Relaxed structures: Cu5Zn8 with Ag on 5 of 10 Cu sites

The cell and atoms relaxed within their starting symmetry. The learned potential PET-MAD chose the sites of any additives.

The crystal (Ag5Cu5Zn16), relaxed in r2SCAN:
{"group": "Fmm2", "cell": {"a": 12.7, "b": 12.808, "c": 9.006}, "sites": [["Ag", "4a", 0, 0, 0.3657], ["Ag", "16e", 0.1764, 0.1758, 0.0012], ["Cu", "4a", 0, 0, 0.6537], ["Cu", "8c", 0, 0.1737, 0.1761], ["Cu", "8d", 0.1755, 0, 0.8213], ["Zn", "8c", 0, 0.1007, 0.8938], ["Zn", "8c", 0, 0.1947, 0.4601], ["Zn", "8d", 0.1066, 0, 0.1109], ["Zn", "8d", 0.1865, 0, 0.5349], ["Zn", "16e", 0.1285, 0.1687, 0.6894], ["Zn", "16e", 0.1743, 0.1386, 0.306]]}
